Relaxed surfaces of Ca2TiReO6 (P21/c)

Miller indices refer to the conventional cell with roughly a = 7.7 Å, b = 5.4 Å, c = 5.5 Å, beta = 90.0°. A slab's termination, or an adsorbate's site, needn't be the most stable one. Unless it was free, the lattice is the bulk crystal's, which may come from another functional.

A (100) slab (8 Ca, 24 O, 4 Re and 4 Ti atoms), relaxed in r2SCAN with the first 14 atoms held:
40
Lattice="5.3888 0 0 0 5.5073 0 0 0 28.7934" pbc="T T F"
O 1.625 1.091 12.921
O 1.069 3.844 12.921
Re 2.694 2.737 13.253
Re 0 5.49 13.253
O 4.32 1.629 13.584
O 3.764 4.382 13.584
Ca 2.743 0.239 15.235
O 2.263 2.612 15.21
Ca 5.34 2.993 15.235
O 0.432 5.366 15.21
O 4.266 1.576 16.788
O 3.818 4.329 16.788
Ti 2.694 2.731 17.102
Ti 0 5.484 17.102
O 2.326 2.596 7.506
O 0.369 5.349 7.506
Ca 2.593 0.284 7.72
Ca 0.103 3.037 7.721
O 4.296 1.623 9.102
O 3.787 4.377 9.102
Ti 5.375 0.036 9.348
Ti 2.708 2.79 9.348
O 1.591 1.112 9.68
O 1.103 3.866 9.681
O 4.967 0.109 11.3
Ca 0.043 2.478 11.291
O 3.117 2.863 11.3
Ca 2.651 5.232 11.291
O 1.568 1.145 17.465
O 1.127 3.899 17.466
O 4.923 0.11 19.017
Ca 0.09 2.477 19.05
O 3.159 2.863 19.017
Ca 2.604 5.23 19.049
O 1.417 1.149 20.646
O 1.278 3.903 20.646
Re 2.76 2.556 20.88
Re 5.323 5.31 20.879
O 4.078 1.246 21.221
O 4.005 4 21.221

A (010) slab (16 Ca, 48 O, 8 Re and 8 Ti atoms), relaxed in r2SCAN:
80
Lattice="5.5073 0 0 -0.0229 15.3993 0 0 0 25.3497" pbc="T T F"
O 1.696 7.59 7.745
O 1.685 15.289 7.745
O 5.117 1.916 7.83
O 1.663 3.853 7.774
O 5.106 9.616 7.83
O 1.652 11.552 7.775
Ca 2.796 1.834 8.354
Ca 2.785 9.534 8.355
Re 0.08 3.488 8.603
Ca 2.924 5.692 8.578
Re 0.068 11.188 8.604
Ca 2.912 13.392 8.578
Ti 0.223 7.638 8.746
Ti 0.212 15.337 8.746
O 5.353 5.846 8.926
O 5.342 13.545 8.927
O 3.889 0.334 9.701
O 3.9 3.511 9.71
O 3.878 8.034 9.701
O 3.888 11.211 9.711
O 1.074 0.329 10.311
O 1.063 8.029 10.311
O 0.952 3.811 10.377
O 0.94 11.511 10.378
O 2.656 5.857 10.871
O 2.644 13.556 10.871
Ti 2.879 0.039 11.288
Ca 5.279 1.969 11.347
Re 2.741 3.898 11.301
Ti 2.868 7.738 11.288
Ca 5.267 9.669 11.347
Re 2.73 11.598 11.302
Ca 0.239 5.857 11.355
Ca 0.227 13.557 11.355
O 2.849 1.937 11.714
O 2.837 9.636 11.714
O 4.366 4.198 12.423
O 4.343 7.436 12.422
O 4.354 11.898 12.424
O 4.332 15.136 12.423
O 1.612 4.198 12.926
O 1.59 7.437 12.927
O 1.6 11.898 12.926
O 1.578 15.136 12.927
O 0.095 1.937 13.636
O 0.084 9.636 13.636
Ca 2.525 1.969 14.003
Re 5.495 3.898 14.048
Ca 2.992 5.857 13.994
Ca 2.514 9.669 14.003
Re 5.484 11.598 14.048
Ca 2.981 13.557 13.995
Ti 0.125 0.039 14.061
Ti 0.114 7.738 14.062
O 5.409 5.857 14.479
O 5.398 13.556 14.479
O 3.828 0.329 15.039
O 3.705 3.811 14.972
O 3.817 8.028 15.038
O 3.694 11.511 14.972
O 1.135 0.334 15.648
O 1.146 3.511 15.639
O 1.124 8.033 15.648
O 1.134 11.21 15.639
O 2.6 5.845 16.423
O 2.588 13.546 16.423
Ti 2.977 7.637 16.603
Ti 2.966 15.338 16.603
Re 2.833 3.488 16.746
Re 2.822 11.187 16.746
Ca 0.17 5.692 16.772
Ca 0.158 13.392 16.772
Ca 0.042 1.834 16.995
Ca 0.031 9.534 16.996
O 2.364 1.916 17.519
O 2.352 9.615 17.519
O 4.417 3.853 17.575
O 4.45 7.59 17.605
O 4.405 11.552 17.575
O 4.438 15.29 17.605

A (100) slab (8 Ca, 24 O, 4 Re and 4 Ti atoms), relaxed in r2SCAN with the first 18 atoms held:
40
Lattice="5.3888 0 0 0 5.5073 0 0 0 28.8659" pbc="T T F"
Re 2.694 2.737 11.674
Re 0 5.49 11.674
O 4.32 1.629 12.005
O 3.764 4.382 12.005
O 2.263 2.612 13.631
O 0.432 5.366 13.631
Ca 2.743 0.239 13.656
Ca 5.34 2.993 13.656
O 4.266 1.576 15.21
O 3.818 4.329 15.21
Ti 2.694 2.731 15.524
Ti 0 5.484 15.524
O 1.571 1.132 15.838
O 1.123 3.886 15.838
O 4.957 0.096 17.417
Ca 0.048 2.469 17.392
O 3.126 2.849 17.417
Ca 2.646 5.223 17.392
O 4.209 1.556 7.578
O 3.873 4.309 7.578
Ti 2.801 2.644 7.919
Ti 5.282 5.397 7.919
O 1.489 1.309 8.092
O 1.205 4.063 8.092
Ca 0.094 2.537 9.546
Ca 2.6 5.291 9.545
O 4.947 0.094 9.722
O 3.136 2.848 9.722
O 1.628 1.088 11.322
O 1.067 3.842 11.322
O 1.652 1.045 19.084
O 1.042 3.799 19.084
Re 2.707 2.724 19.407
Re 5.376 5.478 19.407
O 4.339 1.629 19.723
O 3.745 4.383 19.723
Ca 2.575 0.266 21.161
Ca 0.12 3.02 21.161
O 2.32 2.546 21.373
O 0.375 5.299 21.373

A (21-1) slab (32 Ca, 96 O, 16 Re and 16 Ti atoms), relaxed in r2SCAN:
160
Lattice="7.7051 0 0 0.3189 21.7718 0 0 0 26.188" pbc="T T F"
O 4.159 3.839 7.481
O 4.318 14.725 7.482
O 0.665 6.857 7.828
O 0.824 17.742 7.828
O 7.69 4.186 7.948
Ca 2.206 4.954 7.86
O 3.801 6.682 7.866
O 7.85 15.072 7.948
Ca 2.366 15.84 7.86
O 3.96 17.568 7.866
O 4.116 0.907 8.014
O 4.275 11.793 8.014
Ca 5.678 5.19 8.491
Ca 5.837 16.076 8.491
Ti 4.008 2.556 8.697
Ti 4.168 13.442 8.697
O 2.021 2.617 8.773
O 2.181 13.504 8.774
O 6.018 7.722 9.038
Re 0.216 7.997 9.045
O 6.177 18.608 9.038
Re 0.375 18.883 9.045
Ti 0.182 2.89 9.126
Re 4.012 7.992 9.115
Ti 0.341 13.775 9.126
Re 4.172 18.878 9.115
Ca 2.335 0.099 9.2
Ca 5.874 0.173 9.206
O 2.1 8.547 9.248
Ca 2.495 10.985 9.2
Ca 6.033 11.059 9.206
O 2.259 19.433 9.248
O 5.927 2.581 9.316
O 6.086 13.467 9.316
O 0.287 0.919 9.91
O 0.446 11.805 9.91
O 3.73 4.384 10.121
O 3.89 15.27 10.121
O 4.456 9.728 10.204
O 4.615 20.614 10.204
O 7.631 9.228 10.511
O 7.79 20.114 10.511
O 3.683 1.562 10.643
O 3.842 12.448 10.643
O 0.319 3.795 10.705
O 0.478 14.681 10.705
O 3.838 7.236 10.884
O 3.997 18.122 10.884
O 5.958 5.528 11.185
O 6.117 16.414 11.185
Ti 4.024 5.387 11.557
Ca 5.897 7.992 11.599
Ti 4.183 16.273 11.557
Ca 6.057 18.878 11.599
Ca 5.935 2.807 11.65
Ca 2.229 2.914 11.695
O 2.226 10.404 11.734
Re 0.296 10.868 11.691
Ca 6.094 13.693 11.65
Ca 2.388 13.799 11.694
O 2.385 21.29 11.734
Re 0.456 21.754 11.691
Re 3.986 0.013 11.795
O 5.918 0.441 11.758
Ca 1.91 8.052 11.811
Re 4.146 10.899 11.795
O 6.078 11.327 11.758
Ca 2.069 18.938 11.811
Ti 0.081 5.397 11.855
Ti 0.24 16.283 11.855
O 2.02 5.506 12.024
O 2.179 16.392 12.024
O 7.637 7.045 12.737
O 7.796 17.931 12.738
O 0.478 1.598 12.762
O 4.169 3.881 12.793
O 0.638 12.484 12.762
O 4.328 14.768 12.793
O 4.588 9.313 12.971
O 4.748 20.199 12.971
O 7.389 4.301 13.217
O 7.548 15.187 13.217
O 3.634 1.13 13.426
O 7.808 9.732 13.395
O 3.793 12.016 13.426
O 7.968 20.618 13.395
O 4.34 6.569 13.45
O 4.5 17.455 13.451
O 2.252 8.107 14.164
O 2.411 18.993 14.164
Ti 4.191 8.216 14.333
Ti 4.35 19.102 14.333
O 5.899 2.287 14.43
Re 0.126 2.715 14.393
Ca 2.362 5.562 14.377
O 6.059 13.173 14.43
Re 0.285 13.601 14.393
Ca 2.521 16.448 14.377
Re 3.975 2.746 14.497
O 2.046 3.21 14.454
Ca 2.043 10.7 14.494
Ca 6.042 10.807 14.538
Re 4.135 13.632 14.497
O 2.205 14.096 14.455
Ca 2.202 21.586 14.493
Ca 6.202 21.693 14.538
Ca 6.08 5.622 14.589
Ti 0.248 8.227 14.631
Ca 6.239 16.508 14.589
Ti 0.407 19.113 14.631
O 6.019 8.085 15.003
O 6.178 18.971 15.003
O 0.433 6.378 15.304
O 0.593 17.264 15.304
O 0.429 1.166 15.545
O 3.953 9.819 15.483
O 0.589 12.052 15.545
O 4.112 20.704 15.483
O 4.346 4.385 15.677
O 4.505 15.271 15.677
O 7.521 3.885 15.984
O 7.681 14.771 15.984
O 0.541 9.23 16.067
O 0.701 20.115 16.067
O 3.825 1.809 16.278
O 3.985 12.695 16.278
O 5.891 0.147 16.872
O 2.172 5.067 16.94
O 6.05 11.033 16.872
O 2.331 15.953 16.94
Ca 1.777 2.628 16.988
Ca 5.943 2.555 16.982
Ca 6.103 13.44 16.982
Ca 1.936 13.514 16.988
Re 0.259 5.621 17.073
Re 4.056 5.617 17.143
Ti 4.09 10.724 17.062
Re 0.419 16.507 17.073
Re 4.215 16.503 17.143
Ti 4.249 21.61 17.062
O 5.959 5.892 17.15
O 6.119 16.778 17.15
O 2.091 0.111 17.415
O 2.25 10.996 17.414
Ti 0.104 0.171 17.491
Ti 0.263 11.057 17.491
Ca 6.299 8.424 17.698
Ca 6.458 19.31 17.697
O 7.701 1.821 18.174
O 4.286 9.428 18.24
O 7.861 12.707 18.174
O 4.446 20.314 18.24
O 0.471 6.932 18.322
Ca 2.065 8.659 18.328
O 0.63 17.818 18.322
Ca 2.225 19.545 18.328
O 3.607 6.757 18.36
O 3.766 17.643 18.36
O 7.818 9.774 18.707
O 7.977 20.66 18.707

A (001) slab (16 Ca, 48 O, 8 Re and 8 Ti atoms), relaxed in r2SCAN:
80
Lattice="5.3888 0 0 0 15.3993 0 0 0 25.5924" pbc="T T F"
O 3.741 3.711 7.636
O 3.741 11.41 7.636
O 3.641 0.124 7.756
O 3.641 7.824 7.755
O 0.351 1.858 8.421
Ca 2.753 5.772 8.422
O 0.351 9.558 8.421
Ca 2.753 13.472 8.422
Ti 5.111 0.085 8.735
Re 5.267 3.797 8.667
O 5.099 5.811 8.737
Ti 5.111 7.785 8.735
Re 5.267 11.497 8.667
O 5.099 13.511 8.737
Ca 2.599 1.928 8.764
Ca 2.599 9.628 8.764
O 1.683 4.105 9.728
O 1.683 11.805 9.728
O 1.634 7.409 9.756
O 1.634 15.109 9.756
O 4.34 0.339 10.36
O 4.508 3.595 10.428
O 4.34 8.039 10.36
O 4.508 11.295 10.428
Ca 0.094 5.824 11.134
Ca 0.094 13.523 11.134
Ti 2.59 0.012 11.341
O 2.306 1.909 11.26
Ti 2.59 7.712 11.341
O 2.306 9.609 11.26
Re 2.741 3.852 11.395
Re 2.741 11.552 11.395
O 3.163 5.823 11.476
O 3.163 13.523 11.476
Ca 5.375 1.865 11.787
Ca 5.375 9.565 11.787
O 1.137 4.178 12.523
O 1.144 7.408 12.52
O 1.137 11.878 12.523
O 1.144 15.107 12.52
O 3.838 0.321 13.072
O 3.832 3.55 13.069
O 3.838 8.02 13.072
O 3.832 11.25 13.069
Ca 2.681 5.863 13.805
Ca 2.681 13.563 13.805
O 0.468 1.905 14.117
O 0.468 9.605 14.117
Re 0.047 3.876 14.198
Re 0.047 11.575 14.198
Ti 5.284 0.016 14.252
O 5 5.819 14.332
Ti 5.284 7.716 14.252
O 5 13.519 14.332
Ca 2.788 1.905 14.459
Ca 2.788 9.604 14.459
O 1.814 4.133 15.164
O 1.645 7.389 15.233
O 1.814 11.833 15.164
O 1.645 15.089 15.233
O 4.328 0.319 15.837
O 4.328 8.019 15.837
O 4.377 3.623 15.864
O 4.377 11.323 15.864
Ca 5.293 5.8 16.828
Ca 5.293 13.5 16.828
O 2.405 1.917 16.855
Re 2.572 3.931 16.926
Ti 2.417 7.643 16.857
O 2.405 9.617 16.855
Re 2.572 11.631 16.926
Ti 2.417 15.343 16.857
Ca 0.058 1.956 17.17
O 3.046 5.87 17.172
Ca 0.058 9.656 17.17
O 3.046 13.57 17.172
O 0.947 7.604 17.837
O 0.947 15.304 17.837
O 1.047 4.018 17.957
O 1.046 11.717 17.957

A (211) slab (32 Ca, 96 O, 16 Re and 16 Ti atoms), relaxed in r2SCAN:
160
Lattice="7.7051 0 0 -0.3515 21.7944 0 0 0 25.5443" pbc="T T F"
O 3.836 1.039 7.621
O 0.284 4.37 7.632
O 3.66 11.937 7.621
O 0.108 15.267 7.632
O 3.808 6.464 7.753
O -0.121 9.86 7.773
O 3.632 17.362 7.753
O -0.297 20.758 7.773
O 5.912 2.701 8.262
O 5.736 13.598 8.262
Ca 5.928 0.162 8.436
Ca 5.752 11.059 8.436
Ca 1.98 0.037 8.561
Ca 1.804 10.934 8.561
Re 4.024 2.551 8.695
Re 0.097 2.871 8.691
Ca 5.971 5.447 8.673
O 5.908 7.813 8.69
O 2.04 8.532 8.709
Re 3.849 13.448 8.695
Re -0.079 13.768 8.691
Ca 5.795 16.344 8.673
O 5.732 18.71 8.69
O 1.865 19.429 8.709
Ca 2.156 5.247 8.778
Ti 3.865 7.898 8.752
Ti 0.002 8.407 8.776
Ca 1.98 16.144 8.778
Ti 3.689 18.795 8.752
Ti -0.174 19.304 8.776
O 2.06 2.71 8.988
O 1.884 13.607 8.988
O 0.405 6.5 9.725
O 0.23 17.397 9.725
O 7.542 1.111 9.831
O 4.201 4.369 9.766
O 4.348 9.776 9.77
O 7.367 12.008 9.831
O 4.026 15.266 9.766
O 4.173 20.673 9.77
O 7.508 3.805 10.347
O 7.332 14.703 10.347
O 4.338 1.758 10.429
O 3.692 7.066 10.361
O -0.13 9.183 10.427
O 4.162 12.655 10.429
O 3.516 17.964 10.361
O -0.306 20.081 10.427
O 2.164 0.036 10.902
O 1.988 10.933 10.902
Ca 1.915 8.274 11.242
Ca 1.739 19.171 11.242
Ti 0.153 5.52 11.328
Ca 5.616 8.238 11.279
Ti -0.023 16.417 11.328
Ca 5.44 19.135 11.278
Re 0.239 0.034 11.436
O 2.087 4.996 11.379
Ti 4.005 5.317 11.401
O 5.945 5.862 11.373
Re 0.064 10.931 11.436
Re 3.917 10.894 11.391
O 1.911 15.893 11.379
Ti 3.829 16.214 11.401
O 5.769 16.759 11.373
Re 3.741 21.792 11.391
Ca 2.295 2.663 11.544
Ca 2.119 13.56 11.544
Ca 6.118 2.587 11.683
Ca 5.943 13.484 11.683
O 5.836 10.894 11.918
O 5.66 21.791 11.918
O 0.454 1.669 12.538
O 4.344 3.852 12.536
O 0.544 6.951 12.543
O 3.613 9.268 12.49
O 0.278 12.566 12.538
O 4.168 14.75 12.536
O 0.369 17.848 12.543
O 3.437 20.165 12.49
O 3.694 1.205 13.001
O 7.6 4.304 13.008
O 3.785 6.487 13.006
O 3.519 12.102 13.001
O 7.424 15.201 13.009
O 3.61 17.384 13.006
O 0.45 9.785 13.054
O 0.275 20.683 13.054
O 5.932 8.16 13.627
O 5.756 19.057 13.627
Ca 5.826 5.569 13.861
Ca 5.65 16.466 13.861
Ca 1.944 5.493 14
Ca 1.769 16.39 14
Ti 0.234 2.839 14.143
Re 4 8.122 14.108
Ti 0.058 13.737 14.143
Re 3.824 19.02 14.108
O 5.999 2.294 14.171
Ti 4.086 2.636 14.216
O 2.152 3.16 14.165
Re 0.146 8.159 14.153
O 5.824 13.191 14.171
Ti 3.911 13.533 14.216
O 1.976 14.058 14.165
Re -0.03 19.056 14.153
Ca 2.148 10.78 14.302
Ca 6.153 10.816 14.266
Ca 1.972 21.677 14.302
Ca 5.977 21.713 14.266
O 2.075 8.12 14.642
O 1.899 19.017 14.642
O -0.099 6.399 15.115
O 4.193 9.87 15.117
O -0.274 17.296 15.115
O 4.017 20.767 15.117
O 0.547 1.09 15.183
O 4.436 4.351 15.197
O 0.371 11.987 15.183
O 4.26 15.248 15.197
O 4.402 7.046 15.713
O 4.226 17.943 15.713
O 3.834 1.656 15.819
O 0.037 3.788 15.779
O 7.42 9.277 15.774
O 3.658 12.553 15.819
O -0.138 14.685 15.779
O 7.244 20.174 15.774
O 2.179 5.446 16.557
O 2.003 16.343 16.557
Ti 0.374 0.258 16.792
Ca 2.083 2.909 16.766
Re 0.214 5.606 16.849
O 2.023 10.521 16.835
Ti 4.062 10.647 16.769
Ti 0.198 11.155 16.792
Ca 1.907 13.806 16.766
Re 0.039 16.503 16.849
O 1.847 21.418 16.835
Ti 3.886 21.544 16.769
O 6.036 0.343 16.854
Ca 5.973 2.71 16.871
Re 4.142 5.285 16.853
O 5.86 11.241 16.854
Ca 5.797 13.607 16.872
Re 3.967 16.182 16.853
Ca 2.259 8.12 16.983
Ca 2.083 19.017 16.983
Ca 6.016 7.994 17.108
Ca 5.84 18.891 17.108
O 6.032 5.455 17.283
O 5.856 16.352 17.283
O 0.431 1.692 17.791
O 4.184 9.193 17.771
O 0.255 12.589 17.791
O 4.008 20.09 17.771
O 3.955 3.786 17.912
O 0.403 7.117 17.924
O 3.779 14.683 17.912
O 0.228 18.014 17.924

A (20-1) slab (32 Ca, 96 O, 16 Re and 16 Ti atoms), relaxed in r2SCAN:
160
Lattice="5.3888 0 0 0 26.8592 0 0 0 27.416" pbc="T T F"
O 5.169 1.05 7.1
O 5.17 14.479 7.1
O 1.12 7.955 7.811
O 1.12 21.384 7.811
Ca 0.239 3.034 8.131
Ca 0.072 9.905 8.114
Ca 0.239 16.464 8.131
Ca 0.072 23.334 8.114
O 1.559 5.24 8.243
O 1.559 18.67 8.243
O 2.515 2.79 8.45
O 3.222 10.005 8.363
O 1.256 12.01 8.397
Ti 5.386 13.376 8.39
O 3.222 23.435 8.363
O 1.256 25.44 8.397
Ti 5.387 26.806 8.39
Re 0.263 6.47 8.469
O 2.515 16.219 8.45
Re 0.263 19.899 8.468
O 4.375 5.061 8.935
O 4.375 18.49 8.935
O 3.937 12.57 9.235
O 3.938 25.999 9.235
Re 2.728 4.271 9.642
Ti 2.601 11.165 9.551
Re 2.728 17.7 9.643
Ti 2.601 24.594 9.551
O 0.385 1.179 9.712
O 4.814 7.638 9.707
Ca 2.593 8.127 9.671
O 0.385 14.608 9.712
O 4.814 21.068 9.707
Ca 2.593 21.557 9.67
Ca 2.724 1.053 10.006
Ca 2.724 14.482 10.006
O 1.097 9.975 10.148
O 1.097 23.404 10.148
O 1.066 3.723 10.672
O 1.066 17.153 10.672
O 3.73 3.024 10.769
O 3.73 16.453 10.769
O 3.816 10.084 10.914
O 3.815 23.514 10.913
O 2.158 12.381 11.225
O 2.158 25.811 11.224
O 2.945 5.58 11.298
O 2.945 19.009 11.298
Re 5.385 2.219 11.435
Ca 5.291 5.706 11.373
Ti 5.318 8.963 11.383
Ca 5.25 12.027 11.434
Re 5.385 15.649 11.436
Ca 5.291 19.136 11.373
Ti 5.318 22.393 11.383
Ca 5.25 25.457 11.434
O 1.458 7.785 11.718
O 1.458 21.214 11.718
O 4.313 0.651 12.061
O 4.313 14.08 12.061
O 1.641 1.493 12.262
O 1.641 14.922 12.263
O 4.209 7.79 12.439
O 4.209 21.22 12.439
Ca 2.602 3.593 12.833
Ti 2.605 6.663 12.816
O 0.38 10.109 12.804
Ca 2.602 17.022 12.833
Ti 2.605 20.092 12.816
O 0.38 23.538 12.804
Re 2.649 13.35 12.901
Re 2.649 26.779 12.901
Ca 2.679 9.813 12.958
Ca 2.679 23.243 12.958
O 4.97 3.205 13.096
O 4.97 16.634 13.096
O 1.105 5.55 13.421
O 1.105 18.979 13.421
O 3.721 11.823 13.584
O 3.721 25.252 13.584
O 1.027 12.673 13.832
O 1.027 26.103 13.832
O 3.799 5.517 13.995
O 3.799 18.946 13.995
O 2.276 7.862 14.32
O 2.276 21.291 14.32
Ca 5.374 1.253 14.458
Re 5.343 11.146 14.515
Ca 5.374 14.683 14.458
Re 5.343 24.576 14.515
O 3.075 0.957 14.612
Ti 5.299 4.404 14.6
Ca 5.296 7.473 14.583
O 3.075 14.387 14.612
Ti 5.299 17.833 14.6
Ca 5.296 20.903 14.583
O 1.514 3.276 14.977
O 1.514 16.706 14.977
O 4.336 9.574 15.154
O 4.335 23.003 15.153
O 1.619 10.415 15.355
O 1.619 23.845 15.355
O 4.153 3.281 15.698
O 4.153 16.711 15.698
Ti 2.624 2.103 16.033
Ca 2.597 5.36 16.043
Re 2.69 8.847 15.981
Ca 2.556 12.469 15.982
Ti 2.624 15.533 16.033
Ca 2.597 18.79 16.043
Re 2.69 22.277 15.98
Ca 2.556 25.898 15.982
O 0.251 5.487 16.118
O 0.251 18.916 16.118
O 4.853 12.115 16.191
O 4.853 25.544 16.191
O 1.121 0.982 16.502
O 1.121 14.412 16.502
O 1.035 8.043 16.647
O 1.035 21.472 16.647
O 3.76 7.343 16.744
O 3.761 20.773 16.744
O 3.792 1.092 17.267
O 3.792 14.521 17.268
Ca 0.029 10.014 17.41
Ca 0.029 23.443 17.41
Ca 5.287 2.939 17.745
O 2.119 3.428 17.709
O 3.08 9.888 17.704
Ca 5.287 16.369 17.746
O 2.119 16.858 17.709
O 3.079 23.317 17.704
Re 0.033 6.796 17.773
Re 0.033 20.225 17.773
Ti 5.296 13.331 17.865
Ti 5.296 26.761 17.865
O 1.243 11.926 18.18
O 1.243 25.356 18.181
O 1.68 6.006 18.481
O 1.68 19.435 18.481
Re 2.957 4.597 18.947
Re 2.957 18.026 18.947
O 5.209 8.277 18.966
Ti 2.692 11.12 19.026
O 3.951 12.485 19.019
O 5.209 21.706 18.966
Ti 2.692 24.55 19.026
O 3.95 25.915 19.019
O 0.528 1.061 19.053
O 0.528 14.491 19.053
O 4.254 5.826 19.173
O 4.254 19.256 19.173
Ca 2.767 1.162 19.302
Ca 2.933 8.032 19.285
Ca 2.767 14.591 19.302
Ca 2.933 21.462 19.285
O 3.815 3.111 19.605
O 3.815 16.541 19.605
O 2.475 10.017 20.316
O 2.475 23.447 20.316

A (201) slab (32 Ca, 96 O, 16 Re and 16 Ti atoms), relaxed in r2SCAN:
160
Lattice="5.3888 0 0 0 26.8966 0 0 0 27.3708" pbc="T T F"
O 2.625 1.331 7.011
O 2.625 14.779 7.011
O 4.041 8.052 7.909
O 4.041 21.5 7.909
Ca 2.466 12.767 8.027
Ca 2.466 26.216 8.027
O 0.548 5.681 8.195
O 0.548 19.129 8.195
Ti 2.595 2.436 8.318
Ca 2.823 6 8.274
Ti 2.595 15.884 8.318
Ca 2.823 19.448 8.274
O 3.782 10.912 8.423
O 0.154 12.896 8.377
O 3.782 24.36 8.423
O 0.154 26.344 8.377
Re 2.896 9.267 8.516
Re 2.896 22.715 8.516
O 3.717 3.886 8.644
O 3.717 17.334 8.644
O 1.253 10.148 8.734
O 1.253 23.596 8.734
O 0.971 2.989 8.976
O 0.971 16.437 8.976
Ti 0.031 4.632 9.468
Ti 0.031 18.081 9.468
O 2.18 7.756 9.607
Re 0.035 11.424 9.609
O 2.18 21.204 9.607
Re 0.035 24.872 9.609
O 2.971 1.26 9.732
O 2.971 14.709 9.732
Ca 5.276 1.161 9.829
Ca 5.276 14.609 9.829
Ca 0.001 7.961 9.888
Ca 0.001 21.41 9.888
O 4.182 6.003 10.338
O 1.727 12.142 10.32
O 4.182 19.451 10.338
O 1.727 25.59 10.32
O 1.493 5.275 10.661
O 1.493 18.723 10.661
O 4.347 12.501 10.903
O 4.347 25.95 10.903
Ca 2.633 3.343 11.239
O 0.183 10.022 11.202
Ca 2.633 16.792 11.239
O 0.183 23.471 11.202
O 4.911 3.423 11.308
Ti 2.657 6.749 11.294
O 4.911 16.871 11.308
Ti 2.657 20.198 11.294
Re 2.667 0.032 11.398
Re 2.667 13.48 11.398
Ca 2.642 10.325 11.59
Ca 2.642 23.773 11.59
O 1.054 1.092 11.789
O 1.054 14.541 11.789
O 3.7 8.247 11.992
O 3.7 21.695 11.992
O 1.044 7.553 12.146
O 1.044 21.001 12.146
O 3.719 1.235 12.569
Ca 0.001 5.451 12.596
O 3.719 14.683 12.569
Ca 0.001 18.899 12.596
Ti 5.324 9.043 12.803
Ti 5.324 22.491 12.803
Re 5.342 2.306 12.906
O 3.06 5.749 12.868
O 2.28 12.308 12.93
Re 5.342 15.754 12.906
O 3.06 19.198 12.869
O 2.28 25.757 12.93
Ca 5.306 12.549 13.137
Ca 5.306 25.998 13.137
O 1.576 3.392 13.287
O 1.576 16.841 13.287
O 4.2 10.495 13.638
O 4.2 23.943 13.638
O 1.505 9.824 13.733
O 1.505 23.272 13.733
O 4.27 3.478 14.084
O 4.27 16.927 14.084
Ca 2.611 7.769 14.234
Ca 2.611 21.218 14.234
O 4.974 8.01 14.44
O 4.974 21.459 14.44
O 0.366 1.121 14.502
Re 2.648 4.565 14.465
O 0.366 14.57 14.502
Re 2.648 18.013 14.465
Ti 2.629 11.276 14.568
Ti 2.629 24.724 14.568
Ca 2.696 1.42 14.775
O 1.024 5.636 14.802
Ca 2.696 14.868 14.775
O 1.024 19.084 14.802
O 3.739 12.766 15.225
O 3.739 26.214 15.225
O 1.006 12.072 15.379
O 1.005 25.52 15.379
O 3.749 5.778 15.582
O 3.748 19.226 15.582
Ca 5.336 9.994 15.78
Ca 5.336 23.442 15.78
Re 5.362 6.839 15.973
Re 5.362 20.287 15.973
Ti 5.352 0.121 16.077
O 2.217 3.448 16.063
Ca 5.327 3.527 16.132
Ti 5.352 13.569 16.077
O 2.217 16.896 16.063
Ca 5.327 16.975 16.132
O 2.877 10.296 16.169
O 2.877 23.745 16.169
O 1.653 7.817 16.468
O 1.653 21.266 16.468
O 4.187 1.596 16.71
O 4.187 15.044 16.71
O 1.487 0.868 17.033
O 1.487 14.316 17.033
O 4.422 8.177 17.051
O 4.422 21.625 17.051
Ca 2.582 5.71 17.542
Ca 2.696 12.357 17.483
Ca 2.582 19.158 17.542
Ca 2.696 25.806 17.483
O 0.277 5.61 17.638
O 0.277 19.059 17.638
Re 2.729 8.895 17.762
O 4.874 12.563 17.764
Re 2.729 22.343 17.762
O 4.874 26.011 17.764
Ti 2.725 2.238 17.903
Ti 2.725 15.687 17.903
O 3.665 3.882 18.395
O 3.665 17.33 18.395
O 3.948 10.171 18.636
O 3.948 23.619 18.636
O 1.023 2.985 18.727
O 1.023 16.433 18.727
O 1.088 9.407 18.948
Re 0.202 11.052 18.855
O 1.088 22.855 18.948
Re 0.202 24.5 18.855
O 2.848 7.423 18.994
O 2.848 20.871 18.994
Ca 0.128 0.871 19.097
Ti 5.289 4.434 19.053
Ca 0.128 14.319 19.097
Ti 5.289 17.883 19.053
O 3.242 1.19 19.176
O 3.242 14.638 19.176
Ca 5.161 7.552 19.344
Ca 5.161 21 19.344
O 1.347 12.267 19.461
O 1.347 25.716 19.461
O 5.319 5.54 20.36
O 5.319 18.988 20.36
